Relaxed structures from a DFT study of S substituting for Si at the coincidence interface of Pnma NiSi(010) with two sheets of graphene

They can include metastable forms and reference structures, such as a clean host or a free molecule. Learned potentials proposed many of the starting structures, and made any amorphous part.

A slab (C84Ni65SSi64), relaxed in r2SCAN+rVV10 with the first 58 atoms held:
214
Lattice="5.0979 5.5565 0 -10.1958 11.1131 0 0 0 31.92" pbc="T T F"
C -0.594 2.065 9.863
C 0.781 2.507 9.867
C -1.647 3.036 9.866
C 1.106 3.917 9.866
C -1.322 4.446 9.875
C 2.48 4.359 9.868
C 0.053 4.889 9.871
C -3.749 4.976 9.891
C -2.375 5.417 9.891
C 2.805 5.77 9.868
C -4.802 5.947 9.9
C 4.179 6.213 9.862
C 0.378 6.3 9.873
C 1.752 6.742 9.866
C -2.049 6.828 9.9
C -0.675 7.27 9.892
C -4.477 7.357 9.908
C -3.103 7.799 9.903
C -6.905 7.886 9.902
C 2.077 8.152 9.867
C -5.531 8.328 9.909
C -0.35 8.68 9.893
C -7.959 8.858 9.888
C 1.024 9.122 9.882
C -2.778 9.209 9.908
C -5.206 9.739 9.904
C -1.403 9.651 9.904
C -3.831 10.181 9.909
C -7.634 10.268 9.876
C -6.26 10.71 9.884
C -1.078 11.061 9.904
C -8.687 11.239 9.863
C -3.506 11.59 9.909
C -2.132 12.033 9.91
C -5.935 12.12 9.878
C -8.362 12.648 9.864
C -4.56 12.562 9.895
C -6.988 13.09 9.866
C -4.235 13.972 9.882
C -6.663 14.5 9.867
C -5.289 14.943 9.87
C -4.963 16.354 9.863
Si -2.741 3.088 13.341
Si 2.358 3.109 13.333
Si -0.199 5.089 13.341
Si -2.754 8.647 13.346
Si -7.851 8.66 13.332
Si -5.306 10.656 13.338
Si -0.206 10.655 13.345
Si -5.287 16.213 13.329
Ni 0.627 1.664 13.402
Ni -1.927 6.532 13.411
Ni 3.173 6.527 13.409
Ni -4.482 7.213 13.417
Ni 0.625 7.204 13.419
Ni -7.029 12.102 13.413
Ni -1.935 12.096 13.412
Ni -4.481 12.772 13.406
C 0.432 1.135 6.503
C -0.621 2.108 6.503
C 2.132 2.988 6.503
C -0.296 3.517 6.505
C -2.724 4.046 6.511
C 1.078 3.961 6.504
C -1.35 4.49 6.509
C 3.831 4.84 6.503
C -3.777 5.019 6.517
C 1.403 5.369 6.505
C 2.777 5.813 6.504
C -1.024 5.898 6.511
C 0.35 6.342 6.509
C -3.452 6.427 6.519
C -2.078 6.871 6.517
C -5.879 6.956 6.521
C 3.103 7.221 6.504
C -4.505 7.4 6.522
C 0.675 7.75 6.511
C -6.933 7.93 6.519
C 2.049 8.194 6.508
C -1.752 8.28 6.519
C -0.378 8.723 6.517
C -4.18 8.809 6.522
C -6.608 9.338 6.517
C -2.806 9.252 6.522
C -5.234 9.782 6.52
C -9.035 9.867 6.509
C -0.053 10.132 6.519
C -7.661 10.311 6.512
C -2.481 10.661 6.522
C -1.107 11.105 6.522
C -4.908 11.19 6.517
C -3.534 11.634 6.52
C -7.336 11.719 6.509
C -5.962 12.163 6.512
C -8.39 12.692 6.505
C -3.209 13.042 6.517
C -5.636 13.572 6.509
C -4.263 14.015 6.512
C -6.69 14.544 6.505
C -4.991 16.397 6.505
Si -0.928 2.231 14.947
Si -3.484 5.942 14.942
Si -6.044 7.806 14.945
Si -0.935 7.796 14.943
Si -3.49 11.514 14.948
Si -6.035 13.361 14.948
Ni 0.73 3.762 14.955
Ni -1.821 4.417 14.961
Ni 3.282 4.428 14.96
Si 1.617 5.943 14.951
Ni -4.379 9.329 14.955
Ni 0.729 9.318 14.95
Ni -6.93 9.989 14.955
Ni -1.83 9.982 14.956
Si -8.589 11.522 14.953
Ni -4.372 14.89 14.957
Si -2.769 3.154 16.608
Si 2.322 3.178 16.617
Si -0.217 5.01 16.618
Ni -1.899 6.522 16.63
Ni 3.197 6.529 16.645
Ni -4.456 7.211 16.629
Ni 0.646 7.205 16.636
Si -7.879 8.737 16.614
Si -2.773 8.711 16.598
Si -5.332 10.594 16.604
Si -0.226 10.577 16.601
Ni -7.006 12.102 16.643
Ni -1.905 12.094 16.637
Ni -4.459 12.783 16.641
Si -5.317 16.142 16.62
Ni 0.644 1.665 16.652
Si -0.951 2.243 18.305
Ni 0.734 3.755 18.313
Ni -1.819 4.421 18.284
Ni 3.281 4.441 18.3
Si -3.507 5.92 18.267
Si 1.596 5.939 18.297
Si -6.051 7.827 18.268
Si -0.955 7.794 18.28
Ni -4.366 9.323 18.267
Ni 0.732 9.299 18.276
Ni -6.919 10.008 18.289
Ni -1.822 9.982 18.267
Si -8.602 11.518 18.312
Si -3.506 11.499 18.277
Si -6.061 13.379 18.296
Ni -4.368 14.888 18.3
Ni -1.924 6.512 19.927
Ni -4.461 7.2 19.919
Ni 0.634 7.201 19.947
Si -7.863 8.735 19.949
Si -2.784 8.696 19.915
Si -5.314 10.606 19.939
Si -0.224 10.567 19.929
Ni -1.896 12.094 19.898
Ni -4.453 12.789 19.925
Ni 0.641 1.665 19.986
Si -2.774 3.154 19.956
Si 2.335 3.178 19.983
Si -0.238 5.013 19.965
Ni 3.192 6.536 19.971
Ni -7.003 12.113 19.968
Si -5.326 16.149 19.973
Ni -1.847 9.968 21.542
Ni 0.723 3.744 21.619
Ni -1.848 4.412 21.624
Si -3.534 5.925 21.616
Si 1.606 5.963 21.636
Si -6.024 7.839 21.562
Si -0.993 7.771 21.609
Ni -4.357 9.336 21.6
Ni 0.712 9.279 21.593
Ni -6.892 10.009 21.59
Si -3.469 11.53 21.579
Ni -4.364 14.891 21.599
Si -0.969 2.225 21.689
Ni 3.266 4.451 21.661
Si -8.584 11.517 21.656
Si -6.034 13.367 21.662
Si -0.231 5.047 23.244
Ni 0.604 7.23 23.234
Si -2.784 8.678 23.244
Si -0.378 10.514 23.182
Ni -1.893 12.175 23.161
Ni -4.379 12.8 23.169
Si 2.345 3.116 23.313
Ni -1.978 6.512 23.263
Ni -4.48 7.159 23.31
Si -7.84 8.769 23.288
Si -5.251 10.656 23.269
Ni -7.006 12.081 23.273
Si -5.345 16.112 23.313
Ni 0.646 1.609 23.373
Si -2.853 3.245 23.397
Ni 3.168 6.567 23.399
Ni 0.762 3.766 24.775
Ni 0.383 9.206 24.802
Ni -6.785 10.005 24.813
Si -8.553 11.309 24.844
Si -1.005 2.436 24.911
Ni 3.289 4.391 24.865
Ni -1.735 4.622 24.898
Si -3.663 5.711 24.931
Ni -4.192 9.446 24.865
Ni -4.384 14.797 24.863
Si 1.515 5.881 24.968
Si -5.982 7.954 24.994
Si -3.144 11.511 25.001
Si -0.697 6.994 25.208
Ni -0.84 11.318 25.287
Ni -5.295 11.99 25.271
Si -1.874 9.263 25.455
S -5.996 13.879 25.961

A slab (C84Ni65SSi64), relaxed in r2SCAN+rVV10 with the first 58 atoms held:
214
Lattice="5.0979 5.5565 0 -10.1958 11.1131 0 0 0 31.92" pbc="T T F"
C -0.594 2.065 9.863
C 0.781 2.507 9.867
C -1.647 3.036 9.866
C 1.106 3.917 9.866
C -1.322 4.446 9.875
C 2.48 4.359 9.868
C 0.053 4.889 9.871
C -3.749 4.976 9.891
C -2.375 5.417 9.891
C 2.805 5.77 9.868
C -4.802 5.947 9.9
C 4.179 6.213 9.862
C 0.378 6.3 9.873
C 1.752 6.742 9.866
C -2.049 6.828 9.9
C -0.675 7.27 9.892
C -4.477 7.357 9.908
C -3.103 7.799 9.903
C -6.905 7.886 9.902
C 2.077 8.152 9.867
C -5.531 8.328 9.909
C -0.35 8.68 9.893
C -7.959 8.858 9.888
C 1.024 9.122 9.882
C -2.778 9.209 9.908
C -5.206 9.739 9.904
C -1.403 9.651 9.904
C -3.831 10.181 9.909
C -7.634 10.268 9.876
C -6.26 10.71 9.884
C -1.078 11.061 9.904
C -8.687 11.239 9.863
C -3.506 11.59 9.909
C -2.132 12.033 9.91
C -5.935 12.12 9.878
C -8.362 12.648 9.864
C -4.56 12.562 9.895
C -6.988 13.09 9.866
C -4.235 13.972 9.882
C -6.663 14.5 9.867
C -5.289 14.943 9.87
C -4.963 16.354 9.863
Si -2.741 3.088 13.341
Si 2.358 3.109 13.333
Si -0.199 5.089 13.341
Si -2.754 8.647 13.346
Si -7.851 8.66 13.332
Si -5.306 10.656 13.338
Si -0.206 10.655 13.345
Si -5.287 16.213 13.329
Ni 0.627 1.664 13.402
Ni -1.927 6.532 13.411
Ni 3.173 6.527 13.409
Ni -4.482 7.213 13.417
Ni 0.625 7.204 13.419
Ni -7.029 12.102 13.413
Ni -1.935 12.096 13.412
Ni -4.481 12.772 13.406
C 0.482 1.091 6.505
C -0.571 2.064 6.505
C 2.182 2.943 6.505
C -0.246 3.473 6.506
C 1.128 3.916 6.505
C -2.674 4.002 6.512
C -1.299 4.446 6.51
C 3.881 4.796 6.505
C -3.727 4.975 6.518
C 1.453 5.325 6.506
C 2.828 5.769 6.505
C -0.974 5.854 6.512
C 0.4 6.298 6.51
C -3.402 6.383 6.52
C -2.028 6.827 6.518
C -5.829 6.912 6.523
C 3.153 7.177 6.505
C -4.455 7.356 6.523
C 0.725 7.706 6.512
C -6.883 7.885 6.522
C 2.099 8.15 6.51
C -1.702 8.235 6.52
C -0.328 8.679 6.518
C -4.13 8.764 6.524
C -2.756 9.208 6.524
C -6.557 9.294 6.519
C -5.184 9.738 6.522
C -8.985 9.823 6.511
C -0.003 10.088 6.52
C -7.611 10.267 6.514
C -2.431 10.617 6.524
C -4.858 11.146 6.519
C -1.057 11.061 6.524
C -3.484 11.59 6.522
C -7.286 11.675 6.511
C -5.912 12.119 6.514
C -8.339 12.648 6.507
C -3.159 12.998 6.519
C -5.587 13.527 6.511
C -4.213 13.971 6.514
C -6.64 14.5 6.507
C -4.941 16.353 6.507
Si -0.929 2.233 14.946
Si -3.485 5.945 14.945
Si -6.044 7.806 14.945
Si -0.935 7.796 14.945
Si -8.587 11.519 14.95
Si -3.492 11.515 14.948
Si -6.035 13.36 14.95
Ni 0.731 3.763 14.956
Ni -1.822 4.419 14.961
Ni 3.282 4.427 14.961
Si 1.617 5.945 14.951
Ni -4.379 9.329 14.953
Ni 0.727 9.319 14.951
Ni -6.928 9.989 14.955
Ni -1.83 9.983 14.956
Ni -4.373 14.888 14.956
Ni 0.647 1.663 16.645
Si -2.773 3.155 16.606
Si 2.328 3.175 16.617
Si -0.216 5.015 16.614
Ni -1.9 6.525 16.632
Ni 3.2 6.527 16.643
Ni -4.46 7.213 16.634
Ni 0.646 7.206 16.64
Si -7.88 8.738 16.615
Si -2.778 8.713 16.598
Si -5.332 10.591 16.605
Si -0.226 10.578 16.604
Ni -7.005 12.099 16.647
Ni -1.906 12.096 16.636
Ni -4.459 12.782 16.643
Si -5.315 16.139 16.621
Si -0.948 2.247 18.294
Ni 0.738 3.751 18.301
Ni -1.815 4.425 18.274
Ni 3.285 4.435 18.303
Si -3.506 5.924 18.27
Si 1.596 5.933 18.294
Si -6.062 7.828 18.276
Si -0.951 7.798 18.282
Ni -4.371 9.323 18.273
Ni 0.733 9.304 18.284
Ni -6.922 10.007 18.295
Ni -1.827 9.988 18.263
Si -8.602 11.514 18.309
Si -3.51 11.503 18.28
Si -6.058 13.372 18.302
Ni -4.367 14.886 18.306
Si -2.76 3.152 19.946
Ni -1.916 6.511 19.923
Ni 3.195 6.528 19.946
Ni -4.463 7.209 19.916
Si -2.78 8.699 19.912
Si -5.32 10.603 19.944
Si -0.239 10.586 19.921
Ni -1.913 12.107 19.915
Ni -4.456 12.791 19.939
Ni 0.642 1.659 19.975
Si 2.33 3.174 19.98
Si -0.228 5.012 19.958
Ni 0.644 7.198 19.95
Si -7.873 8.751 19.973
Ni -7.006 12.111 19.979
Si -5.318 16.144 19.987
Ni -1.853 9.976 21.543
Ni 0.722 3.735 21.606
Ni -1.84 4.413 21.619
Si -3.529 5.932 21.609
Si -6.026 7.839 21.57
Si -0.994 7.78 21.598
Ni -4.357 9.328 21.59
Ni 0.707 9.288 21.557
Ni -6.904 10.034 21.628
Si -3.49 11.536 21.614
Si -0.983 2.207 21.673
Ni 3.278 4.435 21.655
Si 1.656 5.981 21.652
Si -8.606 11.538 21.691
Si -6.014 13.351 21.664
Ni -4.371 14.905 21.655
Si -0.215 5.079 23.191
Ni 0.603 7.241 23.226
Si -2.766 8.677 23.237
Si -0.361 10.509 23.165
Ni -1.889 12.157 23.168
Si 2.29 3.123 23.283
Si -2.84 3.222 23.325
Ni -1.966 6.511 23.268
Ni -4.469 7.168 23.305
Si -7.813 8.728 23.292
Si -5.238 10.6 23.275
Ni -6.958 12.101 23.348
Ni -4.402 12.796 23.267
Ni 0.608 1.616 23.369
Ni 3.137 6.638 23.445
Si -5.383 16.142 23.375
Ni 0.675 3.76 24.749
Ni -1.746 4.519 24.801
Ni 3.145 4.476 24.791
Ni 0.49 9.236 24.764
Ni -6.801 9.97 24.847
Ni -4.285 14.82 24.826
Si -3.586 5.74 24.906
Ni -4.172 9.406 24.878
Si -8.557 11.333 24.899
Si 1.402 5.886 25.014
Si -5.967 7.94 25.014
Si -6.146 13.592 24.969
S -0.973 2.459 25.142
Si -3.023 11.492 25.113
Si -0.717 7.063 25.207
Ni -0.753 11.316 25.28
Ni -5.17 11.686 25.32
Si -1.792 9.263 25.406
